Relaxed structures from a DFT study of the reaction O-MoF5* + H2O → O-MoF4(OH)* + HF (co-reactant's ligand exchange; following O-H* + MoF6 → O-MoF5* + HF; the grafted Mo is bonded to two O of the surface) on hydroxylated monoclinic HfO2(-111), with 2.3 terminal OH and 2.3 bridging OH per nm²

They can include metastable forms and reference structures, such as a clean host or a free molecule. Learned potentials proposed many of the starting structures, and made any amorphous part.

A slab (H12Hf36O78), relaxed in r2SCAN+rVV10 with the first 45 atoms held:
126
Lattice="11.8704 0 0 -4.9449 11.0328 0 0 0 25" pbc="T T F"
H 5.751 0.775 6.004
H 0.148 4.439 6
H 6.411 8.122 6.001
O 6.536 0.742 6.556
O 0.933 4.409 6.553
O 7.196 8.091 6.554
H 7.313 2.317 6.789
H 1.708 5.995 6.787
H -3.897 9.674 6.787
O 7.827 3.063 7.194
O 2.221 6.74 7.193
O -3.384 10.418 7.194
O 10.59 0.437 7.717
O 4.985 4.115 7.717
O -0.62 7.793 7.717
O 4.18 0.523 7.891
O -1.425 4.201 7.891
O 4.84 7.878 7.891
O 1.743 1.992 8.309
Hf 9.5 2.307 8.263
O 8.008 5.67 8.308
Hf 3.895 5.984 8.263
O 2.403 9.348 8.307
Hf -1.71 9.662 8.263
Hf 6.26 0.164 8.485
O 8.253 0.694 8.528
Hf 3.756 2.563 8.468
Hf 0.655 3.841 8.484
O 2.648 4.372 8.528
Hf -1.849 6.241 8.467
Hf 6.92 7.519 8.484
O -2.957 8.05 8.527
Hf 4.416 9.918 8.467
Hf 0.508 0.409 8.787
Hf 6.774 4.087 8.787
Hf 1.168 7.764 8.787
O 5.817 2.115 9.188
O 0.213 5.793 9.187
O 6.478 9.47 9.187
O -0.555 2.245 9.378
O 5.71 5.923 9.378
O 0.105 9.6 9.378
O 8.502 3.201 9.729
O 2.897 6.879 9.728
O -2.708 10.556 9.728
O 3.698 2.766 10.436
O -1.907 6.444 10.435
O 4.359 10.121 10.435
O 6.613 0.147 10.787
O 1.008 3.825 10.787
O 7.273 7.503 10.787
O 0.205 0.299 10.939
O 6.471 3.977 10.939
O 0.866 7.654 10.938
Hf 5.491 1.977 11.297
Hf -0.114 5.654 11.297
Hf 6.151 9.332 11.297
Hf -0.268 2.276 11.547
Hf 5.998 5.954 11.547
Hf 0.393 9.631 11.547
O 4.225 0.413 11.62
O -1.38 4.091 11.62
O 4.886 7.768 11.62
O 9.626 1.681 11.678
O 4.02 5.359 11.677
O -1.585 9.037 11.677
Hf 8.511 3.495 11.753
Hf 2.906 7.172 11.752
Hf -2.699 10.85 11.752
Hf 8.361 0.118 11.987
Hf 2.755 3.796 11.987
Hf -2.85 7.474 11.987
O 1.77 1.793 12.358
O 8.036 5.471 12.357
O 2.43 9.148 12.358
O 7.237 1.951 12.504
O 1.632 5.629 12.503
O -3.973 9.306 12.503
O 4.551 3.008 12.848
O -1.055 6.685 12.847
O 5.212 10.364 12.847
O -0.28 2.532 13.579
O 5.986 6.21 13.579
O 0.382 9.889 13.578
O 8.802 3.524 13.924
O 3.197 7.201 13.924
O -2.408 10.878 13.924
O 2.424 3.658 14.084
O -3.181 7.335 14.084
O 3.084 11.013 14.084
Hf 1.47 1.68 14.514
Hf 7.736 5.358 14.514
Hf 2.131 9.035 14.514
O 5.595 1.39 14.739
O -0.01 5.068 14.739
O 6.255 8.746 14.739
Hf 7.59 1.926 14.807
Hf 4.494 3.21 14.812
Hf 1.985 5.603 14.806
Hf -1.111 6.888 14.811
Hf -3.62 9.281 14.806
Hf 5.154 10.566 14.811
O 0.242 0.094 15.006
Hf -1.259 3.466 15.038
O 6.507 3.771 15.007
Hf 5.007 7.144 15.038
O 0.902 7.449 15.006
Hf -0.599 10.821 15.038
O 9.663 1.567 15.405
O 4.058 5.244 15.406
O -1.547 8.922 15.406
O 3.263 1.663 15.574
O -2.342 5.341 15.574
O 3.924 9.018 15.574
O 0.418 2.713 16.1
O 6.684 6.391 16.1
O 1.079 10.068 16.1
H 0.933 3.462 16.503
H 7.198 7.14 16.502
H 1.593 10.817 16.503
O 7.303 1.336 16.732
O 1.696 5.012 16.731
O 7.962 8.69 16.732
H 8.086 1.298 17.286
H 2.48 4.974 17.286
H -3.126 8.652 17.287

A slab (F5H11Hf36MoO78), relaxed in r2SCAN+rVV10 with the first 45 atoms held:
131
Lattice="11.8704 0 0 -4.9449 11.0328 0 0 0 25" pbc="T T F"
H 5.751 0.775 6.004
H 0.148 4.439 6
H 6.411 8.122 6.001
O 6.536 0.742 6.556
O 0.933 4.409 6.553
O 7.196 8.091 6.554
H 7.313 2.317 6.789
H 1.708 5.995 6.787
H -3.897 9.674 6.787
O 7.827 3.063 7.194
O 2.221 6.74 7.193
O -3.384 10.418 7.194
O 10.59 0.437 7.717
O 4.985 4.115 7.717
O -0.62 7.793 7.717
O 4.18 0.523 7.891
O -1.425 4.201 7.891
O 4.84 7.878 7.891
O 1.743 1.992 8.309
Hf 9.5 2.307 8.263
O 8.008 5.67 8.308
Hf 3.895 5.984 8.263
O 2.403 9.348 8.307
Hf -1.71 9.662 8.263
Hf 6.26 0.164 8.485
O 8.253 0.694 8.528
Hf 3.756 2.563 8.468
Hf 0.655 3.841 8.484
O 2.648 4.372 8.528
Hf -1.849 6.241 8.467
Hf 6.92 7.519 8.484
O -2.957 8.05 8.527
Hf 4.416 9.918 8.467
Hf 0.508 0.409 8.787
Hf 6.774 4.087 8.787
Hf 1.168 7.764 8.787
O 5.817 2.115 9.188
O 0.213 5.793 9.187
O 6.478 9.47 9.187
O -0.555 2.245 9.378
O 5.71 5.923 9.378
O 0.105 9.6 9.378
O 8.502 3.201 9.729
O 2.897 6.879 9.728
O -2.708 10.556 9.728
O 3.697 2.758 10.426
O -1.915 6.443 10.44
O 4.361 10.112 10.435
O 6.601 0.134 10.792
O 1.004 3.822 10.779
O 7.29 7.514 10.814
O 0.209 0.283 10.948
O 6.481 3.991 10.94
O 0.86 7.663 10.942
Hf 5.495 1.977 11.289
Hf -0.123 5.658 11.307
Hf 6.15 9.329 11.294
Hf -0.268 2.272 11.536
Hf 6.004 5.967 11.545
O 4.226 0.414 11.632
O -1.38 4.077 11.615
O 4.882 7.775 11.608
Hf 0.376 9.63 11.603
O 9.624 1.668 11.655
O 4.027 5.373 11.668
Hf 2.898 7.18 11.744
O -1.602 9.032 11.677
Hf 8.514 3.484 11.751
Hf -2.684 10.856 11.753
Hf 8.355 0.12 11.976
Hf 2.755 3.811 11.954
Hf -2.802 7.44 12.032
O 1.775 1.798 12.337
O 8.05 5.472 12.39
O 2.407 9.159 12.362
O 7.229 1.941 12.477
O 1.634 5.637 12.484
O -3.976 9.297 12.567
O 4.553 3.031 12.817
O -1.053 6.639 12.862
O 5.208 10.345 12.854
O -0.296 2.483 13.567
O 6.007 6.258 13.576
O 0.284 9.818 13.661
O 8.798 3.45 13.893
O 3.204 7.189 13.905
O -2.385 10.893 13.927
O 2.414 3.685 14.032
O 3.082 11.024 14.071
O -3.062 7.367 14.193
Hf 1.474 1.694 14.486
Hf 7.738 5.325 14.509
Hf 2.087 9.018 14.491
O 5.598 1.449 14.714
O -0.012 4.991 14.723
Hf -3.692 9.336 14.701
Hf 7.588 1.919 14.817
Hf 4.491 3.271 14.771
Hf 1.997 5.593 14.788
O 6.251 8.756 14.792
Hf 5.112 10.56 14.817
Hf -1.07 6.689 14.941
O 0.231 0.092 15.013
O 6.509 3.788 14.959
Hf 4.987 7.145 15.035
O 0.892 7.401 14.972
Hf -1.281 3.372 15.053
Hf -0.581 10.99 15.187
O 9.662 1.526 15.434
O 4.056 5.264 15.39
O 3.254 1.784 15.506
O 9.498 5.158 15.56
O 3.913 9 15.551
O -1.82 9.284 15.799
O 1.188 10.066 16.024
O 0.431 2.681 16.083
O 6.653 6.321 16.097
H 0.939 3.436 16.49
H 7.179 6.944 16.623
H 1.633 10.696 16.624
O 1.697 4.964 16.688
F 8.009 8.562 16.694
O 7.297 1.462 16.751
F -1.164 7.216 16.912
F -0.846 10.945 17.23
H 2.425 4.957 17.315
H 8.029 1.492 17.37
Mo -2.028 9.138 17.704
O -3.007 10.351 18.272
F -2.746 7.808 18.759
F -0.549 9.058 18.773

A slab (F5H11Hf36MoO78), relaxed in r2SCAN+rVV10 with the first 45 atoms held:
131
Lattice="11.8704 0 0 -4.9449 11.0328 0 0 0 25" pbc="T T F"
H 5.751 0.775 6.004
H 0.148 4.439 6
H 6.411 8.122 6.001
O 6.536 0.742 6.556
O 0.933 4.409 6.553
O 7.196 8.091 6.554
H 7.313 2.317 6.789
H 1.708 5.995 6.787
H -3.897 9.674 6.787
O 7.827 3.063 7.194
O 2.221 6.74 7.193
O -3.384 10.418 7.194
O 10.59 0.437 7.717
O 4.985 4.115 7.717
O -0.62 7.793 7.717
O 4.18 0.523 7.891
O -1.425 4.201 7.891
O 4.84 7.878 7.891
O 1.743 1.992 8.309
Hf 9.5 2.307 8.263
O 8.008 5.67 8.308
Hf 3.895 5.984 8.263
O 2.403 9.348 8.307
Hf -1.71 9.662 8.263
Hf 6.26 0.164 8.485
O 8.253 0.694 8.528
Hf 3.756 2.563 8.468
Hf 0.655 3.841 8.484
O 2.648 4.372 8.528
Hf -1.849 6.241 8.467
Hf 6.92 7.519 8.484
O -2.957 8.05 8.527
Hf 4.416 9.918 8.467
Hf 0.508 0.409 8.787
Hf 6.774 4.087 8.787
Hf 1.168 7.764 8.787
O 5.817 2.115 9.188
O 0.213 5.793 9.187
O 6.478 9.47 9.187
O -0.555 2.245 9.378
O 5.71 5.923 9.378
O 0.105 9.6 9.378
O 8.502 3.201 9.729
O 2.897 6.879 9.728
O -2.708 10.556 9.728
O 3.711 2.786 10.436
O -1.901 6.467 10.426
O 4.363 10.13 10.432
O 6.616 0.166 10.807
O 1.016 3.811 10.796
O 7.293 7.53 10.796
O 0.856 7.665 10.944
O 0.208 0.295 10.957
O 6.472 3.98 10.951
Hf 5.495 1.987 11.29
Hf -0.109 5.652 11.293
Hf 6.154 9.329 11.277
O -1.386 4.077 11.538
Hf 5.999 5.978 11.54
O 4.217 0.418 11.561
Hf -0.284 2.285 11.592
O 4.872 7.768 11.552
Hf 0.385 9.651 11.598
O 9.613 1.67 11.687
Hf 8.523 3.508 11.733
O 4.039 5.348 11.721
Hf 2.897 7.169 11.745
O -1.578 9.044 11.73
Hf -2.684 10.872 11.759
Hf 8.358 0.111 11.992
Hf 2.746 3.797 11.992
Hf -2.801 7.455 12.001
O 8.042 5.503 12.333
O 2.407 9.151 12.338
O 1.762 1.804 12.363
O 1.631 5.628 12.484
O 7.23 1.96 12.556
O -3.978 9.313 12.559
O -1.081 6.572 12.839
O 5.189 10.289 12.842
O 4.52 2.905 12.874
O -0.293 2.571 13.625
O 6.038 6.357 13.555
O 0.371 10.024 13.652
O 8.885 3.548 13.818
O 3.233 7.201 13.899
O -2.357 10.911 13.925
O 2.405 3.7 14.089
O -3.046 7.409 14.145
O 3.049 11.006 14.083
Hf 7.76 5.385 14.446
Hf 1.447 1.714 14.492
Hf 2.129 9.033 14.467
Hf 7.694 2.018 14.728
O 6.515 3.84 14.727
O 0.864 7.449 14.742
Hf -3.661 9.348 14.691
Hf 4.513 3.285 14.807
Hf 2.002 5.638 14.807
Hf 5.131 10.504 14.793
O -0.01 5.001 14.897
Hf -1.057 6.721 14.889
O 6.297 8.731 14.853
O 0.248 0.081 14.992
Hf 4.997 7.131 15.06
Hf 4.403 -0.001 15.22
O 9.71 1.416 15.183
O 5.752 1.531 15.192
Hf -1.399 3.404 15.21
O 4.1 5.234 15.338
O 3.26 1.771 15.504
O 9.478 5.29 15.546
O 3.919 8.971 15.563
O -1.777 9.311 15.796
O 6.671 6.27 16.1
O 1.153 9.944 16.054
O 0.38 2.617 16.158
O 8.557 2.995 16.441
H 7.207 6.897 16.612
H 0.892 3.194 16.739
F -3.765 8.497 16.688
O 1.933 5.733 16.78
H 8.128 3.742 16.874
F -0.942 7.254 16.882
H 1.262 9.859 17.004
H 1.175 6.09 17.254
F -0.807 10.923 17.279
Mo -1.967 9.107 17.695
O -2.964 10.278 18.315
F -2.621 7.715 18.711
F -0.469 9.028 18.762

A slab (F5H11Hf36MoO78), relaxed in r2SCAN+rVV10 with the first 45 atoms held:
131
Lattice="11.8704 0 0 -4.9449 11.0328 0 0 0 25" pbc="T T F"
H 5.751 0.775 6.004
H 0.148 4.439 6
H 6.411 8.122 6.001
O 6.536 0.742 6.556
O 0.933 4.409 6.553
O 7.196 8.091 6.554
H 7.313 2.317 6.789
H 1.708 5.995 6.787
H -3.897 9.674 6.787
O 7.827 3.063 7.194
O 2.221 6.74 7.193
O -3.384 10.418 7.194
O 10.59 0.437 7.717
O 4.985 4.115 7.717
O -0.62 7.793 7.717
O 4.18 0.523 7.891
O -1.425 4.201 7.891
O 4.84 7.878 7.891
O 1.743 1.992 8.309
Hf 9.5 2.307 8.263
O 8.008 5.67 8.308
Hf 3.895 5.984 8.263
O 2.403 9.348 8.307
Hf -1.71 9.662 8.263
Hf 6.26 0.164 8.485
O 8.253 0.694 8.528
Hf 3.756 2.563 8.468
Hf 0.655 3.841 8.484
O 2.648 4.372 8.528
Hf -1.849 6.241 8.467
Hf 6.92 7.519 8.484
O -2.957 8.05 8.527
Hf 4.416 9.918 8.467
Hf 0.508 0.409 8.787
Hf 6.774 4.087 8.787
Hf 1.168 7.764 8.787
O 5.817 2.116 9.188
O 0.213 5.793 9.187
O 6.478 9.47 9.187
O -0.556 2.245 9.378
O 5.71 5.923 9.378
O 0.104 9.6 9.378
O 8.502 3.201 9.728
O 2.897 6.879 9.728
O -2.708 10.556 9.728
O 3.703 2.786 10.431
O -1.894 6.463 10.439
O 4.366 10.136 10.426
O 6.616 0.149 10.77
O 1.011 3.855 10.797
O 7.288 7.495 10.802
O 0.201 0.309 10.944
O 6.468 3.982 10.942
O 0.869 7.648 10.949
Hf 5.494 1.977 11.288
Hf -0.131 5.67 11.319
Hf 6.161 9.334 11.29
Hf 5.999 5.96 11.548
Hf 0.395 9.637 11.541
O 4.218 0.417 11.57
Hf -0.269 2.307 11.572
O -1.396 4.085 11.557
O 4.881 7.769 11.573
O 9.647 1.681 11.729
O 4.009 5.367 11.688
Hf 2.913 7.186 11.741
O -1.568 9.026 11.714
Hf -2.7 10.854 11.739
Hf 8.515 3.488 11.764
Hf 8.359 0.121 11.972
Hf 2.756 3.797 11.976
Hf -2.823 7.455 12.012
O 1.762 1.815 12.316
O 2.439 9.159 12.336
O 8.04 5.461 12.363
O 7.229 1.943 12.485
O -3.965 9.31 12.49
O 1.625 5.628 12.573
O 4.533 2.995 12.845
O 5.184 10.323 12.832
O -1.064 6.565 12.915
O 0.416 9.986 13.547
O -0.198 2.761 13.624
O 5.986 6.244 13.573
O 8.805 3.469 13.939
O 3.261 7.231 13.901
O -2.381 10.924 13.879
O 2.426 3.689 14.102
O -3.186 7.38 14.093
O 3.095 11.027 14.073
Hf 1.51 1.688 14.458
Hf 7.756 5.357 14.483
Hf 2.133 9.063 14.48
O 5.61 1.42 14.728
Hf 2.096 5.664 14.725
O 0.877 7.462 14.69
O 6.254 8.755 14.745
O 0.223 0.093 14.821
Hf 7.589 1.93 14.808
Hf 4.511 3.22 14.805
Hf -3.63 9.324 14.762
Hf 5.144 10.56 14.789
Hf -1.141 7.044 14.939
O 6.508 3.791 14.993
Hf -0.586 10.872 15.018
Hf 5.041 7.171 15.066
Hf -1.291 3.398 15.209
O -2.27 5.332 15.335
O -1.561 9.019 15.334
O 9.673 1.551 15.414
O 4.042 5.243 15.364
O 3.281 1.673 15.558
O 3.921 9.022 15.562
O 0.24 5.091 15.658
O 0.464 2.424 16.048
O 6.727 6.398 16.086
O 1.073 10.055 16.069
H 7.237 7.149 16.492
H 1.592 10.768 16.521
O 7.305 1.347 16.725
F 2.051 6.205 16.741
O -3.879 8.742 16.693
H 0.745 2.532 16.961
F -0.843 6.989 16.999
F -1.221 3.893 17.235
H 8.044 1.365 17.339
H -3.108 8.679 17.265
Mo 0.32 5.35 17.666
O 1.283 4.049 18.081
F 1.043 6.63 18.776
F -0.927 5.334 19.02

A slab (F5H11Hf36MoO78), relaxed in r2SCAN+rVV10 with the first 45 atoms held:
131
Lattice="11.8704 0 0 -4.9449 11.0328 0 0 0 27.5" pbc="T T F"
H 5.751 0.775 6.004
H 0.148 4.439 6
H 6.411 8.122 6.001
O 6.536 0.742 6.556
O 0.933 4.409 6.553
O 7.196 8.091 6.554
H 7.313 2.317 6.789
H 1.708 5.995 6.787
H -3.897 9.674 6.787
O 7.827 3.063 7.194
O 2.221 6.74 7.193
O -3.384 10.418 7.194
O 10.59 0.437 7.717
O 4.985 4.115 7.717
O -0.62 7.793 7.717
O 4.18 0.523 7.891
O -1.425 4.201 7.891
O 4.84 7.878 7.891
O 1.743 1.992 8.309
Hf 9.5 2.307 8.263
O 8.008 5.67 8.308
Hf 3.895 5.984 8.263
O 2.403 9.348 8.307
Hf -1.71 9.662 8.263
Hf 6.26 0.164 8.485
O 8.253 0.694 8.528
Hf 3.756 2.563 8.468
Hf 0.655 3.841 8.484
O 2.648 4.372 8.528
Hf -1.849 6.241 8.467
Hf 6.92 7.519 8.484
O -2.957 8.05 8.527
Hf 4.416 9.918 8.467
Hf 0.508 0.409 8.787
Hf 6.774 4.087 8.787
Hf 1.168 7.764 8.787
O 5.817 2.115 9.188
O 0.213 5.793 9.187
O 6.478 9.47 9.187
O -0.555 2.245 9.378
O 5.71 5.923 9.378
O 0.105 9.6 9.378
O 8.502 3.201 9.728
O 2.897 6.879 9.728
O -2.708 10.556 9.728
O 3.711 2.787 10.436
O -1.901 6.468 10.426
O 4.364 10.131 10.432
O 6.616 0.166 10.806
O 1.016 3.812 10.796
O 7.293 7.53 10.796
O 0.856 7.665 10.944
O 0.208 0.295 10.957
O 6.472 3.98 10.95
Hf 5.495 1.987 11.29
Hf -0.109 5.651 11.293
Hf 6.154 9.329 11.277
O -1.386 4.077 11.538
Hf 5.999 5.979 11.54
O 4.217 0.418 11.56
Hf -0.283 2.285 11.592
O 4.872 7.768 11.552
Hf 0.385 9.651 11.598
O 9.614 1.67 11.688
Hf 8.523 3.508 11.733
O 4.039 5.349 11.722
Hf 2.897 7.17 11.745
O -1.577 9.043 11.732
Hf -2.684 10.872 11.759
Hf 8.358 0.112 11.992
Hf 2.746 3.797 11.992
Hf -2.801 7.454 12
O 8.041 5.503 12.332
O 2.408 9.151 12.337
O 1.762 1.804 12.363
O 1.632 5.628 12.484
O 7.231 1.96 12.555
O -3.978 9.313 12.559
O -1.083 6.568 12.84
O 5.189 10.289 12.842
O 4.52 2.904 12.874
O -0.292 2.575 13.626
O 6.038 6.358 13.555
O 0.373 10.027 13.651
O 8.886 3.548 13.818
O 3.235 7.202 13.898
O -2.355 10.911 13.925
O 2.405 3.701 14.089
O -3.046 7.409 14.145
O 3.049 11.007 14.083
Hf 7.761 5.385 14.446
Hf 1.448 1.715 14.492
Hf 2.13 9.034 14.467
Hf 7.694 2.019 14.729
O 6.516 3.84 14.727
O 0.862 7.452 14.731
Hf -3.661 9.348 14.691
Hf 4.513 3.285 14.807
Hf 2.002 5.641 14.806
Hf 5.132 10.505 14.793
O -0.007 5.002 14.905
Hf -1.057 6.723 14.889
O 6.298 8.731 14.855
O 0.249 0.082 14.989
Hf 4.997 7.131 15.062
Hf 4.404 -0.001 15.219
O 9.71 1.416 15.184
O 5.753 1.531 15.194
Hf -1.398 3.405 15.21
O 4.101 5.234 15.337
O 3.26 1.772 15.504
O 9.479 5.291 15.545
O 3.919 8.972 15.563
O -1.775 9.31 15.795
O 6.671 6.27 16.1
O 1.151 9.942 16.053
O 0.378 2.613 16.158
O 8.559 2.996 16.442
H 7.207 6.897 16.613
F -3.761 8.495 16.688
H 0.888 3.173 16.757
O 1.943 5.768 16.777
H 8.132 3.745 16.871
F -0.934 7.255 16.881
H 1.261 9.856 17.004
H 1.185 6.131 17.247
F -0.808 10.924 17.279
Mo -1.964 9.106 17.693
O -2.962 10.276 18.315
F -2.614 7.712 18.71
F -0.466 9.029 18.761

A slab (F5H13Hf36MoO79), relaxed in r2SCAN+rVV10 with the first 45 atoms held:
134
Lattice="11.8704 0 0 -4.9449 11.0328 0 0 0 27.5" pbc="T T F"
H 5.751 0.775 6.004
H 0.148 4.439 6
H 6.411 8.122 6.001
O 6.536 0.742 6.556
O 0.933 4.409 6.553
O 7.196 8.091 6.554
H 7.313 2.317 6.789
H 1.708 5.995 6.787
H -3.897 9.674 6.787
O 7.827 3.063 7.194
O 2.221 6.74 7.193
O -3.384 10.418 7.194
O 10.59 0.437 7.717
O 4.985 4.115 7.717
O -0.62 7.793 7.717
O 4.18 0.523 7.891
O -1.425 4.201 7.891
O 4.84 7.878 7.891
O 1.743 1.992 8.309
Hf 9.5 2.307 8.263
O 8.008 5.67 8.308
Hf 3.895 5.984 8.263
O 2.403 9.348 8.307
Hf -1.71 9.662 8.263
Hf 6.26 0.164 8.485
O 8.253 0.694 8.528
Hf 3.756 2.563 8.468
Hf 0.655 3.841 8.484
O 2.648 4.372 8.528
Hf -1.849 6.241 8.467
Hf 6.92 7.519 8.484
O -2.957 8.05 8.527
Hf 4.416 9.918 8.467
Hf 0.508 0.409 8.787
Hf 6.774 4.087 8.787
Hf 1.168 7.764 8.787
O 5.817 2.115 9.188
O 0.213 5.793 9.187
O 6.478 9.47 9.187
O -0.555 2.245 9.378
O 5.71 5.923 9.378
O 0.105 9.6 9.378
O 8.502 3.201 9.728
O 2.897 6.879 9.728
O -2.708 10.556 9.728
O 3.71 2.785 10.434
O -1.894 6.475 10.426
O 4.363 10.126 10.43
O 6.616 0.168 10.8
O 1.019 3.82 10.797
O 7.292 7.53 10.806
O 0.856 7.66 10.949
O 0.206 0.294 10.953
O 6.47 3.984 10.955
Hf 5.498 1.987 11.284
Hf -0.107 5.652 11.291
Hf 6.156 9.329 11.275
O 4.214 0.416 11.548
O -1.387 4.077 11.519
Hf -0.286 2.289 11.585
Hf 5.995 5.983 11.58
O 4.874 7.769 11.562
Hf 0.384 9.651 11.591
O 9.615 1.674 11.687
Hf 8.52 3.514 11.731
O 4.033 5.347 11.723
Hf 2.906 7.173 11.748
O -1.575 9.038 11.742
Hf -2.685 10.869 11.756
Hf 8.358 0.119 11.982
Hf 2.748 3.791 11.986
Hf -2.804 7.449 12.003
O 8.047 5.506 12.329
O 2.411 9.155 12.326
O 1.754 1.799 12.352
O 7.228 1.966 12.548
O 1.636 5.631 12.506
O -3.982 9.315 12.563
O -1.097 6.527 12.846
O 5.196 10.301 12.832
O 4.516 2.893 12.865
O -0.284 2.61 13.62
O 6.027 6.325 13.598
O 0.374 10.051 13.639
O 8.889 3.542 13.815
O 3.255 7.213 13.914
O -2.365 10.914 13.918
O 2.387 3.684 14.076
O -3.034 7.419 14.149
O 3.047 11.026 14.062
Hf 7.749 5.383 14.44
Hf 2.126 9.043 14.447
Hf 1.453 1.721 14.481
O 0.847 7.458 14.637
Hf 7.697 2.02 14.728
O 6.517 3.824 14.739
Hf -3.669 9.346 14.69
Hf 4.513 3.27 14.794
Hf 2.017 5.649 14.759
Hf 5.129 10.516 14.778
Hf -1.05 6.72 14.886
O 6.288 8.732 14.875
O 0.255 0.083 15.02
O 0.042 5.009 14.993
O 9.709 1.419 15.201
O 5.761 1.518 15.209
Hf -1.397 3.411 15.207
Hf 4.975 7.169 15.176
Hf -0.541 11.031 15.21
O 4.063 5.187 15.305
O 3.261 1.76 15.497
O 9.495 5.29 15.53
O 3.896 9.038 15.527
O -1.79 9.335 15.801
O 1.124 9.906 16.047
O 6.742 6.246 16.103
O 0.363 2.592 16.162
O 8.572 3.009 16.447
H 7.269 6.877 16.617
O 2.105 6.199 16.742
F -3.758 8.506 16.701
H 0.304 1.98 16.903
H 8.148 3.773 16.854
F -0.885 7.301 16.866
H 1.286 9.893 16.992
H 1.322 6.605 17.132
H 3.431 6.691 17.258
O 4.413 7.016 17.32
F -0.804 10.931 17.285
H 4.91 6.29 17.713
Mo -1.964 9.131 17.693
O -2.969 10.296 18.319
F -2.598 7.72 18.7
F -0.475 9.05 18.778

A slab (F5H13Hf36MoO79), relaxed in r2SCAN+rVV10 with the first 45 atoms held:
134
Lattice="11.8704 0 0 -4.9449 11.0328 0 0 0 27.5" pbc="T T F"
H 5.751 0.775 6.004
H 0.148 4.439 6
H 6.411 8.122 6.001
O 6.536 0.742 6.556
O 0.933 4.409 6.553
O 7.196 8.091 6.554
H 7.313 2.317 6.789
H 1.708 5.995 6.787
H -3.897 9.674 6.787
O 7.827 3.063 7.194
O 2.221 6.74 7.193
O -3.384 10.418 7.194
O 10.59 0.437 7.717
O 4.985 4.115 7.717
O -0.62 7.793 7.717
O 4.18 0.523 7.891
O -1.425 4.201 7.891
O 4.84 7.878 7.891
O 1.743 1.992 8.309
Hf 9.5 2.307 8.263
O 8.008 5.67 8.308
Hf 3.895 5.984 8.263
O 2.403 9.348 8.307
Hf -1.71 9.662 8.263
Hf 6.26 0.164 8.485
O 8.253 0.694 8.528
Hf 3.756 2.563 8.468
Hf 0.655 3.841 8.484
O 2.648 4.372 8.528
Hf -1.849 6.241 8.467
Hf 6.92 7.519 8.484
O -2.957 8.05 8.527
Hf 4.416 9.918 8.467
Hf 0.508 0.409 8.787
Hf 6.774 4.087 8.787
Hf 1.168 7.764 8.787
O 5.817 2.115 9.188
O 0.213 5.793 9.187
O 6.478 9.47 9.187
O -0.555 2.245 9.378
O 5.71 5.923 9.378
O 0.105 9.6 9.378
O 8.502 3.201 9.728
O 2.897 6.879 9.728
O -2.708 10.556 9.728
O 3.709 2.781 10.433
O -1.895 6.47 10.427
O 4.361 10.123 10.429
O 6.613 0.164 10.8
O 1.017 3.819 10.799
O 7.292 7.53 10.804
O 0.857 7.662 10.945
O 0.205 0.292 10.954
O 6.469 3.983 10.954
Hf 5.499 1.985 11.284
Hf -0.109 5.654 11.293
Hf 6.156 9.329 11.275
O -1.384 4.078 11.532
O 4.216 0.415 11.559
Hf -0.286 2.285 11.588
Hf 5.997 5.982 11.577
O 4.874 7.768 11.561
Hf 0.383 9.649 11.593
O 9.614 1.672 11.682
Hf 8.521 3.513 11.731
O 4.032 5.348 11.725
Hf 2.908 7.175 11.746
O -1.578 9.039 11.731
Hf -2.684 10.865 11.758
Hf 8.357 0.117 11.98
Hf 2.748 3.789 11.981
Hf -2.803 7.451 12.003
O 8.049 5.507 12.326
O 2.407 9.153 12.331
O 1.755 1.794 12.354
O 7.229 1.965 12.543
O 1.636 5.637 12.502
O -3.983 9.311 12.565
O -1.077 6.558 12.847
O 5.189 10.294 12.83
O 4.512 2.893 12.862
O -0.296 2.582 13.624
O 6.026 6.323 13.591
O 0.366 10.023 13.646
O 8.887 3.543 13.813
O 3.251 7.225 13.926
O -2.359 10.902 13.926
O 2.383 3.682 14.067
O -3.039 7.413 14.143
O 3.042 11.025 14.06
Hf 7.75 5.381 14.44
Hf 1.445 1.709 14.483
Hf 2.128 9.049 14.457
Hf 7.69 2.021 14.724
O 6.512 3.82 14.721
Hf 2.011 5.632 14.749
O 0.873 7.449 14.728
Hf -3.673 9.335 14.697
Hf 4.511 3.27 14.791
Hf 5.131 10.525 14.775
Hf -1.053 6.728 14.894
O 6.281 8.73 14.884
O 0.247 0.079 14.981
O 0.019 5.009 14.952
O 9.705 1.424 15.192
O 5.75 1.515 15.189
Hf -1.4 3.408 15.208
Hf 4.979 7.15 15.174
Hf -0.551 11.026 15.211
O 4.062 5.194 15.291
O 3.252 1.769 15.501
O 9.493 5.29 15.531
O 3.898 9.056 15.56
O -1.777 9.297 15.797
O 6.726 6.239 16.081
O 1.132 9.93 16.052
O 0.37 2.591 16.156
O 8.552 3.008 16.439
H 7.225 6.806 16.686
F -3.76 8.501 16.705
H 0.879 3.119 16.78
O 2.007 5.823 16.796
H 8.119 3.76 16.858
F -0.901 7.251 16.889
H 1.238 9.895 17.005
H 1.214 6.183 17.211
H 3.343 6.467 17.236
O 4.216 7.009 17.277
F -0.816 10.923 17.276
H 3.957 7.888 17.576
Mo -1.962 9.103 17.695
O -2.955 10.269 18.334
F -2.599 7.7 18.711
F -0.456 9.028 18.76
